Relaxed structures: Fm-3m Pd(111) on P21/c MoO2(100)

4 cells of Pd(111) on 1 of MoO2(100), with [1-21] along [010]; the film is strained by +2.3% and +1.9% in the plane and −1.8% along its normal. The learned potential PET-MAD placed the film on the substrate, for up to three pairs of terminations. DFT then relaxed up to 6 Å on each side of the interface, with the rest of the substrate held and the rest of the film rigid, and the same atoms of each slab alone.

The interface (Mo12O24Pd24), relaxed in r2SCAN+rVV10:
60
Lattice="4.8651 0 0 0 5.6361 0 0 0 40.32" pbc="T T F"
O 1.11 2.232 7.134
O 1.326 5.053 7.135
Mo 0.163 0.651 7.88
Mo 2.275 3.469 7.879
O 3.524 1.947 8.346
O 3.774 4.765 8.343
O 1.075 1.069 9.495
O 1.359 3.888 9.492
Mo 2.508 2.322 10.054
Mo 4.791 5.139 10.051
O 3.407 0.657 10.811
O 3.895 3.472 10.81
O 1.475 2.28 11.842
O 0.959 5.097 11.843
Mo 2.395 0.596 12.636
Mo 0.038 3.414 12.636
O 3.8 1.85 13.2
O 3.498 4.668 13.2
O 1.367 1.037 14.273
O 1.066 3.855 14.273
Mo 4.827 2.291 14.838
Mo 2.471 5.109 14.838
O 3.914 0.597 15.594
O 3.383 3.414 15.594
O 0.948 2.262 16.646
O 1.483 5.081 16.646
Mo 0.039 0.558 17.413
Mo 2.393 3.376 17.412
O 3.468 1.794 17.949
O 3.829 4.612 17.95
O 1.058 0.979 19.057
O 1.371 3.797 19.055
Mo 2.477 2.229 19.637
Mo 4.817 5.045 19.639
O 3.475 0.604 20.217
O 3.823 3.418 20.219
Pd 1.263 1.946 22.117
Pd 1.202 4.763 22.11
Pd 3.639 0.522 22.249
Pd 3.68 3.344 22.254
Pd 0.426 0.516 24.395
Pd 2.856 1.929 24.435
Pd 0.444 3.338 24.411
Pd 2.852 4.739 24.435
Pd 2.046 0.504 26.612
Pd 4.484 1.911 26.603
Pd 2.051 3.323 26.622
Pd 4.484 4.732 26.614
Pd 3.665 0.499 28.794
Pd 1.233 1.908 28.794
Pd 3.665 3.317 28.794
Pd 1.233 4.726 28.794
Pd 0.424 0.498 30.974
Pd 2.857 1.907 30.974
Pd 0.424 3.316 30.974
Pd 2.857 4.725 30.974
Pd 2.048 0.5 33.182
Pd 4.481 1.909 33.182
Pd 2.048 3.318 33.182
Pd 4.481 4.727 33.182

The strained slab of Fm-3m Pd(111) alone (Pd24), relaxed in r2SCAN+rVV10:
24
Lattice="4.8651 0 0 0 5.6361 0 0 0 24" pbc="T T F"
Pd 3.658 0.508 6.522
Pd 1.229 1.916 6.525
Pd 3.659 3.325 6.524
Pd 1.223 4.734 6.524
Pd 0.42 0.502 8.731
Pd 2.854 1.912 8.733
Pd 0.423 3.32 8.733
Pd 2.853 4.73 8.731
Pd 2.05 0.499 10.909
Pd 4.483 1.907 10.91
Pd 2.051 3.317 10.91
Pd 4.482 4.725 10.909
Pd 3.678 0.495 13.09
Pd 1.245 1.905 13.09
Pd 3.678 3.314 13.09
Pd 1.245 4.723 13.09
Pd 0.437 0.494 15.27
Pd 2.869 1.903 15.27
Pd 0.437 3.312 15.27
Pd 2.869 4.721 15.27
Pd 2.061 0.496 17.478
Pd 4.493 1.905 17.478
Pd 2.061 3.314 17.478
Pd 4.493 4.723 17.478
